Relaxed point defects in Ag2HgSnSe2S2 (C2)

Each is one defect in a periodic cell, named by the atoms that it adds and removes. Nearby atoms may have rearranged, and its site needn't be the most stable one. Unless it was free, the lattice is the bulk crystal's, which may come from another functional.

Sn in place of one Se atom (Ag12Hg6S12Se11Sn7, charge -2), loosely relaxed in r2SCAN+rVV10:
48
Lattice="4.1408 -8.7152 5.3043 4.1408 8.7152 5.3043 -5.0971 0 10.5819" pbc="T T T"
S 0.631 1.57 2.036
Ag 1.423 -2.977 3.604
Ag 2.161 2.315 3.869
Se -0.367 -1.155 4.329
Hg 3.852 6.01 5.281
Hg 4.17 -5.542 5.474
Se 1.97 -4.159 5.915
Se 1.9 1.402 6.304
Ag -0.305 -0.268 6.776
S 4.688 -1.326 6.983
S 4.74 4.225 7.119
S -2.06 1.4 7.371
Sn 2.904 -2.77 7.899
Sn 2.897 2.986 8.057
S 0.896 -1.481 8.596
S 1.074 4.347 8.868
Ag 5.689 -0.339 9.055
Ag -0.949 2.828 9.088
Ag -0.99 -3.06 9.192
Sn 4.482 -4.364 9.72
Se -3.14 -1.507 9.913
Se 3.839 1.521 9.948
Hg 1.697 0.057 10.473
Hg 1.766 6.297 10.642
Hg 1.975 -5.263 10.7
Se 5.493 -2.134 10.968
Se -0.417 1.456 11.309
Se -0.541 -4.295 11.444
Ag -2.629 0.003 12.031
Ag 4.331 2.776 12.249
Ag 3.588 -3.664 12.382
S 2.375 4.426 12.457
S 2.25 -1.477 12.619
Sn 6.753 0.204 12.879
Sn 0.509 3.049 13.088
Sn 0.216 -8.642 13.344
Sn 0.248 -2.708 13.254
S -1.45 4.249 13.757
S -1.674 -1.406 13.892
Ag 3.349 0.023 14.347
S 5.221 1.68 14.25
Se 1.165 -4.21 15.112
Se 1.264 1.62 15.084
Hg -0.985 0.394 15.702
Se 3.582 -1.365 16.667
Ag 1.505 -2.938 17.458
Ag 1.674 2.699 17.513
S 2.46 1.341 19.432

Sn in place of one Se atom (Ag12Hg6S12Se11Sn7, charge -1, atomic moments summing to 0.7 μB), loosely relaxed in r2SCAN+rVV10:
48
Lattice="4.1408 -8.7152 5.3043 4.1408 8.7152 5.3043 -5.0971 0 10.5819" pbc="T T T"
S 0.514 1.598 2.001
Ag 1.457 -3.035 3.613
Ag 2.007 2.414 3.792
Se -0.348 -1.237 4.388
Hg 4.104 -5.547 5.314
Hg 3.99 5.949 5.258
Se 1.929 -4.191 5.942
Se 1.891 1.446 6.222
Ag -0.277 -0.25 6.815
S 4.699 -1.315 6.993
S 4.778 4.201 7.116
S -2.039 1.42 7.324
Sn 2.947 -2.798 7.874
Sn 2.907 2.975 8.01
S 0.945 -1.523 8.571
S 1.097 4.315 8.873
Ag 5.701 -0.421 9.109
Ag -0.953 2.827 9.081
Ag -1.027 -3.01 9.173
Sn 4.49 -4.179 9.868
Se -3.075 -1.416 9.939
Se 3.85 1.499 9.893
Hg 1.677 0.094 10.431
Hg 2.023 -5.236 10.714
Hg 1.75 6.225 10.68
Se 5.718 -2.006 11.177
Se -0.451 1.46 11.304
Se -0.502 -4.315 11.387
Ag -2.667 0.097 12.12
Ag 4.291 2.702 12.23
Ag 3.571 -3.614 12.49
S 2.375 4.388 12.479
S 2.222 -1.47 12.578
Sn 6.757 0.135 13.043
Sn 0.482 3.042 13.094
Sn 0.225 -2.706 13.221
Sn 0.238 -8.631 13.312
S -1.489 4.272 13.763
S -1.697 -1.412 13.897
S 5.197 1.626 14.239
Ag 3.287 -0.006 14.332
Se 1.152 -4.215 15.089
Se 1.227 1.598 15.078
Hg -1.016 0.391 15.697
Se 3.594 -1.375 16.65
Ag 1.507 -2.938 17.415
Ag 1.728 2.691 17.475
S 2.444 1.306 19.387

Sn in place of one Ag atom (Ag11Hg6S12Se12Sn7, charge +3), loosely relaxed in r2SCAN+rVV10:
48
Lattice="4.1408 -8.7152 5.3043 4.1408 8.7152 5.3043 -5.0971 0 10.5819" pbc="T T T"
S 0.768 1.383 1.891
Sn -1.239 0.028 2.654
Ag 1.65 -3.077 3.803
Ag 1.586 2.739 3.804
Se -0.343 -1.435 4.524
Hg 4.165 0.523 5.534
Hg 3.963 5.823 5.526
Se 1.95 -4.37 6.069
Se 1.888 1.55 6.146
Ag -0.068 -0.212 6.821
S 4.714 -1.481 7.112
S -1.904 1.438 7.194
S 4.831 4.215 7.281
Sn 2.858 -2.812 7.888
Sn 2.808 3.064 8.003
S 0.874 -1.608 8.625
S 0.915 4.382 8.709
Ag 5.595 -0.159 9.004
Ag -1.047 2.85 9.005
Ag -0.941 -3.269 9.161
Se 3.789 -4.255 9.796
Se -2.974 -1.456 9.86
Se 3.757 1.608 9.882
Hg 1.833 -0.051 10.373
Hg 1.636 -5.509 10.582
Hg 1.576 6.081 10.579
Se 6.09 -1.332 11.326
Se -0.445 1.587 11.264
Se -0.605 -4.422 11.455
Sn -2.397 -0.014 11.916
Ag 4.115 -3.055 12.11
Ag 4.038 2.739 12.247
S 2.25 -1.407 12.528
S 2.152 4.34 12.522
Sn 0.358 -2.761 13.123
Sn 0.317 -8.512 13.222
Sn 0.328 3.048 13.388
S -1.653 -1.37 13.825
S 5.228 1.443 13.98
S -1.605 4.329 14.021
Ag 3.442 -0.249 14.399
Se 1.214 -4.114 15.12
Se 1.274 1.371 15.06
Hg -1.007 -5.366 15.59
Se 3.566 -1.393 16.757
Ag 1.522 2.481 17.406
Ag 1.562 -3.05 17.508
S 2.534 1.364 19.383

Sn in place of one Ag atom (Ag11Hg6S12Se12Sn7, charge +1), loosely relaxed in r2SCAN+rVV10:
48
Lattice="4.1408 -8.7152 5.3043 4.1408 8.7152 5.3043 -5.0971 0 10.5819" pbc="T T T"
Ag 1.665 -2.931 3.645
Ag 1.58 2.648 3.785
Se -0.362 -1.293 4.429
Hg 4.259 0.326 5.46
Se 1.873 -4.16 6.029
Se 1.996 1.487 6.095
Ag -0.048 -0.213 6.815
S 4.552 -7.023 7.125
S -1.924 1.436 7.105
S 4.788 4.348 7.195
S 4.833 -1.498 7.261
Sn 2.772 -8.48 7.919
Sn 2.876 -2.747 7.93
Sn 2.874 3.055 7.947
S 0.929 -1.503 8.683
S 0.953 4.269 8.76
Ag -0.829 2.503 9.048
Ag -0.924 -3.17 9.108
Ag 5.725 -0.161 9.14
Se 3.757 -4.281 9.786
Se -2.903 -1.326 9.755
Se 3.744 1.539 9.832
Hg 1.556 -5.5 10.502
Hg 1.618 0.154 10.573
Hg 1.627 6.11 10.571
Se -0.582 -4.303 11.446
Se 6.124 -1.398 11.407
Se -0.634 1.409 11.446
Ag 4.218 -3.207 12.131
Ag 4.104 2.796 12.118
Sn -2.754 -0.219 12.341
S 2.35 -1.52 12.465
S 2.153 4.347 12.499
Sn 0.298 -8.517 13.169
Sn 0.532 -2.873 13.254
Sn 0.285 3.03 13.28
S 4.985 1.444 13.996
S -1.629 4.307 14.001
S -1.274 -1.617 14.212
Ag 3.225 -0.308 14.424
Se 1.325 -4.469 15.094
Se 1.283 1.51 15.077
Hg -1.08 -5.298 15.668
Hg -0.95 6.065 15.846
Se 3.549 -1.451 16.727
Ag 1.523 -3.196 17.359
Ag 1.525 2.661 17.411
S 2.54 1.431 19.3

Sn in place of one Ag atom (Ag11Hg6S12Se12Sn7, charge +2, atomic moments summing to 0.7 μB), loosely relaxed in r2SCAN+rVV10:
48
Lattice="4.1408 -8.7152 5.3043 4.1408 8.7152 5.3043 -5.0971 0 10.5819" pbc="T T T"
S 0.582 1.516 1.872
Ag 1.636 -3 3.74
Ag 1.589 2.687 3.805
Se -0.372 -1.373 4.497
Hg 4.07 5.962 5.396
Hg 4.218 0.417 5.499
Se 1.939 -4.271 6.05
Se 1.951 1.513 6.13
Ag -0.063 -0.196 6.829
S -1.939 1.432 7.144
S 4.789 -1.503 7.179
S 4.813 4.292 7.241
Sn 2.875 -2.777 7.915
Sn 2.826 -8.596 7.957
Sn 2.842 3.072 7.974
S 0.924 -1.53 8.659
S 0.928 4.334 8.72
Ag -0.95 2.685 9.006
Ag -0.883 -3.208 9.137
Ag 5.644 -0.158 9.061
Se -2.947 -1.436 9.748
Se 3.754 -4.295 9.786
Se 3.772 1.598 9.858
Hg 1.562 -5.508 10.55
Hg 1.737 0.078 10.499
Hg 1.568 6.085 10.576
Se -0.505 1.534 11.337
Se 6.094 -1.363 11.364
Se -0.624 -4.355 11.457
Ag 4.161 -3.136 12.097
Sn -2.487 -0.067 12.059
Ag 4.097 2.797 12.18
S 2.275 -1.494 12.494
S 2.175 4.367 12.519
Sn 0.285 -8.534 13.175
Sn 0.41 -2.826 13.211
Sn 0.331 3.053 13.331
S -1.474 -1.469 14.047
S 5.091 1.44 13.988
S -1.608 4.301 14.023
Ag 3.311 -0.271 14.378
Se 1.268 -4.299 15.112
Se 1.282 1.456 15.074
Hg -1.022 -5.396 15.682
Se 3.522 -1.42 16.71
Ag 1.56 -3.157 17.443
Ag 1.516 2.57 17.429
S 2.533 1.386 19.349

Sn in place of one Hg atom (Ag12Hg5S12Se12Sn7, charge +2), relaxed in r2SCAN+rVV10:
48
Lattice="4.1408 -8.7152 5.3043 4.1408 8.7152 5.3043 -5.0971 0 10.5819" pbc="T T T"
S 0.637 1.48 1.874
Ag 1.593 -3.123 3.792
Ag 1.72 2.719 3.782
Se -0.35 -1.33 4.479
Se 2.091 -4.378 6.065
Se 1.929 1.514 6.088
Ag -0.051 -0.203 6.84
S 4.827 -1.459 7.148
S -1.897 1.477 7.207
S 4.725 4.352 7.214
Sn -3.728 0.114 7.95
Sn 2.808 3.072 7.94
Sn 2.967 -2.731 7.985
S 0.988 -1.532 8.659
S 0.919 4.376 8.713
Ag -0.903 -3.138 9.105
Ag 5.71 -0.182 9.08
Ag -0.863 2.662 9.118
Se 3.81 -4.332 9.787
Se -2.895 -1.385 9.831
Se 3.736 1.52 9.765
Hg 1.595 -5.515 10.581
Hg 1.591 0.23 10.583
Hg 1.592 6.112 10.587
Se -0.615 -4.341 11.402
Se 6.09 -1.399 11.363
Se -0.547 1.512 11.428
Ag 4.075 -3.141 12.091
Ag -2.533 -0.183 12.124
Ag 4.059 2.672 12.074
S 2.2 -1.522 12.53
S 2.273 4.382 12.472
Sn 0.229 -2.734 13.196
Sn 6.923 0.11 13.237
Sn 0.389 3.072 13.242
S -1.632 -1.468 14.042
S 5.086 1.467 13.977
S -1.53 4.351 13.968
Ag 3.233 -0.206 14.361
Se 1.104 -4.378 15.12
Se 1.266 1.521 15.101
Sn -0.951 -5.741 15.884
Hg -0.953 0.363 15.875
Hg -0.951 6.063 15.877
Se 3.543 -1.337 16.717
Ag 1.582 -3.13 17.397
Ag 1.473 2.712 17.415
S 2.553 1.472 19.322

Sn in place of one Hg atom (Ag12Hg5S12Se12Sn7, charge +1, atomic moments summing to 0.7 μB), loosely relaxed in r2SCAN+rVV10:
48
Lattice="4.1408 -8.7152 5.3043 4.1408 8.7152 5.3043 -5.0971 0 10.5819" pbc="T T T"
S 0.637 1.397 1.929
Ag 1.628 -3.122 3.788
Ag 1.681 2.714 3.767
Se -0.363 -1.395 4.512
Se 1.928 -4.271 6.134
Se 1.947 1.518 6.093
Ag -0.047 -0.201 6.831
S 4.781 -1.48 7.171
S -1.911 1.453 7.186
S 4.76 4.356 7.199
Sn 2.854 3.062 7.932
Sn 2.823 -8.617 7.975
Sn 2.879 -2.712 7.992
S 0.946 -1.469 8.715
S 0.947 4.341 8.687
Ag -0.911 -3.13 9.102
Ag 5.728 -0.214 9.079
Ag -0.878 2.66 9.089
Se 3.784 -4.305 9.774
Se -2.901 -1.386 9.798
Se 3.776 1.532 9.775
Hg 1.593 -5.515 10.583
Hg 1.593 0.296 10.581
Hg 1.589 6.047 10.592
Se -0.592 -4.31 11.412
Se 6.094 -1.395 11.392
Se -0.586 1.52 11.417
Ag 4.09 -3.134 12.09
Ag -2.552 -0.221 12.118
Ag 4.071 2.662 12.107
S 2.249 -1.456 12.467
S 2.244 4.343 12.501
Sn 0.369 -8.605 13.219
Sn 0.319 -2.705 13.181
Sn 0.342 3.058 13.251
S -1.584 -1.484 14.017
S 5.099 1.441 14.004
S -1.567 4.352 13.981
Ag 3.224 -0.203 14.368
Se 1.272 -4.259 15.037
Se 1.245 1.524 15.102
Sn -0.939 -5.686 15.895
Hg -0.955 0.318 15.879
Hg -0.955 6.091 15.874
Se 3.552 -1.39 16.69
Ag 1.556 -3.131 17.391
Ag 1.511 2.71 17.432
S 2.552 1.404 19.28
